Relaxed surfaces of Sr5Pt2Ag2Sb4Cl2 (R-3m)

Miller indices refer to the conventional cell with roughly a = 4.6 Å, c = 66.9 Å. A slab's termination, or an adsorbate's site, needn't be the most stable one. Unless it was free, the lattice is the bulk crystal's, which may come from another functional.

A (0001) slab (2 Ag, 2 Cl, 2 Pt, 4 Sb and 5 Sr atoms), relaxed in r2SCAN+rVV10:
15
Lattice="4.6102 0 0 -2.3051 3.9926 0 0 0 35.7125" pbc="T T F"
Cl 0 0 7.594
Sr 0 2.662 8.866
Sb 2.305 1.331 11.079
Ag 0 0 11.268
Sr 0 2.662 13.465
Sb 0 0 15.58
Pt 2.305 1.331 15.662
Sr 0 2.662 17.856
Pt 0 0 20.05
Sb 2.305 1.331 20.133
Sr 0 2.662 22.248
Ag 2.305 1.331 24.444
Sb 0 0 24.633
Sr 0 2.662 26.847
Cl 2.305 1.331 28.119

A (11-23) slab (10 Ag, 10 Cl, 10 Pt, 20 Sb and 25 Sr atoms), relaxed in r2SCAN+rVV10 with the first 27 atoms held:
75
Lattice="7.9851 0 0 -1.3309 22.4821 0 0 0 26.6491" pbc="T T F"
Cl 2.662 9.63 11.266
Cl 0 11.67 11.477
Sr 2.662 12.842 11.598
Sb 5.323 15.04 11.824
Ag 0 15.243 11.845
Sr 2.662 17.429 12.07
Sb 0 19.521 12.286
Pt 5.323 19.589 12.293
Sr 2.662 21.773 12.518
Pt 1.331 1.475 12.743
Sb 6.654 1.543 12.75
Sr 3.993 3.635 12.966
Ag 6.654 5.821 13.191
Sb 1.331 6.024 13.212
Sr 3.993 8.222 13.439
Cl 6.654 9.394 13.559
Cl 3.993 11.434 13.77
Sr 6.654 12.606 13.89
Sb 1.331 14.804 14.117
Ag 3.993 15.006 14.138
Sr 6.654 17.192 14.363
Sb 3.993 19.284 14.579
Pt 1.331 19.352 14.586
Sr 6.654 21.537 14.811
Pt 5.323 1.239 15.036
Sb 2.662 1.307 15.043
Sr 0 3.399 15.259
Sb 0.172 20.998 7.872
Sb 6.895 2.133 8.206
Sr 3.269 22.149 8.151
Sb 1.75 6.518 8.285
Pt 5.76 20.233 8.333
Pt 1.266 1.049 8.501
Sr 4.094 4.142 8.564
Ag 7.13 6.249 8.747
Cl 6.772 9.962 8.741
Sr 4.071 8.897 8.918
Cl 3.895 11.895 9.03
Sb 1.023 15.232 9.31
Sr 6.586 12.938 9.38
Sr 6.886 17.745 9.709
Ag 3.632 15.498 9.759
Sb 3.943 19.455 10
Pt 1.37 20.061 10.04
Pt 5.404 1.766 10.382
Sb 2.745 1.726 10.512
Sr 6.526 21.972 10.623
Sr 0.135 3.941 10.74
Ag 2.603 6.175 10.832
Sb 5.363 6.295 10.816
Sr 0.017 8.505 11.004
Ag 2.531 5.714 15.604
Sb 5.298 5.806 15.595
Cl 2.661 9.245 15.825
Sr 0.001 7.995 15.907
Cl -0.057 11.176 16.086
Sr 2.624 12.314 16.278
Sb 5.291 14.519 16.512
Ag 0.093 14.63 16.51
Sr 2.578 16.893 16.528
Pt 5.599 19.023 16.573
Sr 2.719 21.336 16.848
Pt 1.013 1.03 16.944
Sb 0.17 19.194 16.984
Sb 6.477 1.167 17.419
Sr 3.819 3.265 17.438
Ag 7.031 5.352 17.634
Sr 4.03 7.974 17.977
Sb 1.633 5.666 18.169
Cl 6.722 8.997 18.422
Sr 6.572 11.995 18.449
Cl 3.851 10.942 18.598
Ag 3.521 14.52 18.559
Sr 6.621 16.774 18.552
Sb 0.93 14.425 19.092

A (10-11) slab (6 Ag, 6 Cl, 6 Pt, 12 Sb and 15 Sr atoms), relaxed in r2SCAN+rVV10 with the first 21 atoms held:
45
Lattice="4.6102 0 0 -2.3051 22.4032 0 0 0 29.465" pbc="T T F"
Sb 2.305 2.339 11.941
Pt 0 20.29 12.206
Sb 0 15.726 12.478
Sb 0 6.914 13.002
Pt 0 2.35 13.274
Sb 2.305 20.301 13.539
Ag 2.305 16.008 13.794
Cl 2.305 12.423 14.007
Sr 2.305 9.2 14.199
Sr 2.305 4.597 14.473
Sr 2.305 0.237 14.732
Sr 0 18.281 14.992
Sr 0 13.678 15.266
Cl 0 10.455 15.458
Ag 0 6.87 15.671
Sb 0 2.577 15.926
Pt 2.305 20.527 16.191
Sb 2.305 15.963 16.463
Sb 2.305 7.152 16.987
Pt 2.305 2.587 17.259
Sb 0 20.538 17.524
Ag 0 6.392 7.764
Pt 2.305 19.91 8.734
Sb 2.305 6.721 8.904
Sb 0 20.236 9.625
Cl 0 12.208 9.813
Sr 0 9.021 10.143
Sr 0 4.524 10.653
Sr 2.305 22.347 10.989
Sr 2.305 18.01 11.132
Sr 2.305 13.339 11.276
Cl 2.305 10.234 11.455
Ag 2.305 6.749 11.603
Ag 0 16.128 17.862
Cl 0 12.643 18.01
Sr 0 9.538 18.189
Sr 0 4.867 18.333
Sr 0 0.531 18.476
Sr 2.305 18.354 18.812
Sr 2.305 13.856 19.322
Cl 2.305 10.67 19.652
Sb 2.305 2.641 19.84
Sb 0 16.156 20.561
Pt 0 2.967 20.731
Ag 2.305 16.485 21.701

A (21-31) slab (14 Ag, 14 Cl, 14 Pt, 28 Sb and 35 Sr atoms), relaxed in r2SCAN+rVV10 with the first 43 atoms held:
105
Lattice="12.1974 0 0 2.6137 22.3693 0 0 0 26.7588" pbc="T T F"
Pt 0.871 2.252 11.318
Sb 3.485 20.162 11.419
Ag 3.485 15.862 11.515
Cl 3.485 12.272 11.596
Sr 3.485 9.044 11.669
Sr 3.485 4.434 11.773
Sr 3.485 0.068 11.871
Sr 6.099 18.071 11.969
Cl 6.099 10.233 12.145
Sr 6.099 13.461 12.073
Ag 6.099 6.643 12.226
Sb 6.099 2.343 12.323
Pt 8.712 20.253 12.423
Sb 8.712 15.682 12.526
Sb 8.712 6.857 12.724
Pt 8.712 2.286 12.827
Sb 11.326 20.196 12.927
Ag 11.326 15.896 13.024
Cl 11.326 12.306 13.105
Sr 11.326 9.078 13.177
Sr 11.326 4.468 13.281
Sr 11.326 0.102 13.379
Sr 13.94 18.105 13.478
Sr 1.742 13.495 13.581
Ag 1.742 6.676 13.735
Cl 1.742 10.267 13.654
Sb 1.742 2.377 13.831
Pt 4.356 20.287 13.932
Sb 4.356 15.716 14.034
Sb 4.356 6.891 14.233
Pt 4.356 2.32 14.336
Sb 6.97 20.23 14.436
Ag 6.97 15.93 14.533
Cl 6.97 12.34 14.614
Sr 6.97 9.112 14.686
Sr 6.97 4.502 14.79
Sr 6.97 0.136 14.888
Sr 9.584 18.139 14.986
Sr 9.584 13.529 15.09
Ag 9.584 6.71 15.243
Cl 9.584 10.301 15.163
Sb 9.584 2.411 15.34
Pt 12.197 20.321 15.44
Ag 7.319 6.716 8.011
Sb 9.97 6.773 7.967
Cl 12.06 12.203 8.339
Pt 9.933 20.16 8.415
Sb 12.439 20.206 8.37
Ag 4.14 4.465 8.776
Sr 12.26 9.151 8.765
Cl 2.724 10.239 8.992
Sr 12.276 4.537 9.066
Sr 2.502 13.237 9.139
Sr 2.647 17.927 9.123
Sr 0.085 0.009 9.201
Sb 2.555 2.208 9.179
Sb 4.945 15.579 9.207
Sb 5.156 6.812 9.598
Pt 5.383 20.195 9.758
Cl 7.794 12.179 9.93
Sb 7.927 20.203 9.93
Pt 5.006 2.134 10.07
Sr 7.874 9.053 10.136
Ag 7.421 15.757 10.148
Sr 7.839 4.504 10.311
Sr 7.883 0.029 10.474
Sr 10.404 13.295 10.527
Sr 10.553 18.023 10.496
Ag 10.43 6.763 10.641
Cl 10.472 10.251 10.682
Sb 10.435 2.328 10.832
Sb 12.968 15.623 10.82
Pt 13.087 20.211 10.924
Sb 0.964 6.876 11.149
Sb 12.105 15.697 15.61
Pt 12.179 2.362 15.835
Sb 12.298 6.95 15.938
Sb 2.634 20.245 15.927
Cl 2.597 12.322 16.077
Ag 2.639 15.81 16.118
Sr 2.664 9.278 16.231
Sr 2.572 0.175 16.285
Sr 2.516 4.55 16.263
Sr 5.23 18.069 16.448
Ag 5.648 6.816 16.611
Sr 5.194 13.52 16.622
Pt 8.062 20.439 16.689
Sb 5.142 2.37 16.829
Cl 5.275 10.393 16.829
Pt 7.686 2.378 17.001
Sb 7.913 15.76 17.161
Sr 10.37 0.195 17.558
Sr 10.421 4.646 17.636
Sb 8.124 6.994 17.551
Sr 10.567 9.336 17.62
Sb 10.513 20.365 17.58
Sr 12.99 18.036 17.693
Cl 10.345 12.334 17.766
Sr 13.006 13.422 17.994
Ag 8.928 18.108 17.983
Pt 3.136 2.413 18.344
Sb 0.63 2.367 18.389
Cl 13.206 10.37 18.42
Ag 5.75 15.857 18.748
Sb 3.099 15.8 18.791

A (11-23) slab (10 Ag, 10 Cl, 10 Pt, 20 Sb and 25 Sr atoms), relaxed in r2SCAN+rVV10 with the first 27 atoms held:
75
Lattice="7.9851 0 0 -1.3309 22.4821 0 0 0 26.6382" pbc="T T F"
Sr 6.654 22.009 11.365
Pt 5.323 1.712 11.59
Sb 2.662 1.78 11.598
Sr 0 3.872 11.813
Ag 2.662 6.058 12.038
Sb 5.323 6.26 12.059
Sr 0 8.458 12.286
Cl 2.662 9.63 12.407
Cl 0 11.67 12.617
Sr 2.662 12.842 12.738
Sb 5.323 15.04 12.964
Ag 0 15.243 12.985
Sr 2.662 17.429 13.211
Sb 0 19.521 13.426
Pt 5.323 19.589 13.433
Sr 2.662 21.773 13.658
Pt 1.331 1.475 13.883
Sb 6.654 1.543 13.89
Sr 3.993 3.635 14.106
Ag 6.654 5.821 14.331
Sb 1.331 6.024 14.352
Sr 3.993 8.222 14.579
Cl 6.654 9.394 14.7
Cl 3.993 11.434 14.91
Sr 6.654 12.606 15.031
Sb 1.331 14.804 15.257
Ag 3.993 15.006 15.278
Cl 3.321 10.171 7.554
Cl 0.276 12.114 7.789
Sr 0.674 9.265 7.893
Sb 5.301 15.458 8.118
Sr 2.886 13.264 8.277
Ag -0.224 16.662 8.499
Sr 3.046 17.873 8.699
Sb 0.053 19.546 8.673
Sb 6.475 2.038 9.226
Pt 5.541 19.975 9.344
Sr 2.569 22.139 9.354
Sb 1.615 6.609 9.474
Pt 1.032 1.894 9.661
Sr 3.894 4.106 9.669
Ag 6.981 6.285 9.916
Cl 6.794 9.829 9.927
Sr 4.088 8.784 10.095
Sr 6.786 13.236 10.213
Cl 4.14 11.841 10.429
Sb 1.357 15.339 10.543
Ag 4.103 15.387 10.581
Pt 1.221 19.756 11.038
Sr 6.533 17.607 11.104
Sb 3.86 19.757 11.273
Sr 6.593 17.161 15.573
Sb 3.876 19.263 15.579
Pt 1.246 19.374 15.816
Sr -1.258 21.538 15.84
Sb 2.752 1.286 16.12
Sr -0.041 3.47 16.111
Pt 5.424 1.253 16.27
Sb 5.274 5.917 16.707
Sr 0.106 8.128 16.813
Ag 2.495 5.478 16.899
Cl 2.764 9.182 17.128
Sr 2.588 12.218 17.224
Cl -0.103 11.133 17.346
Ag -0.393 14.713 17.363
Pt 5.509 19.36 17.539
Sr 2.694 16.951 17.645
Sb 4.966 14.54 17.792
Sr 2.801 21.291 17.964
Sb 0.046 19.059 18.128
Pt 1.274 1.88 18.175
Sb 6.897 0.881 18.451
Sr 4.469 3.247 18.513
Ag 7.174 5.367 18.509
Sb 1.467 4.274 19.25
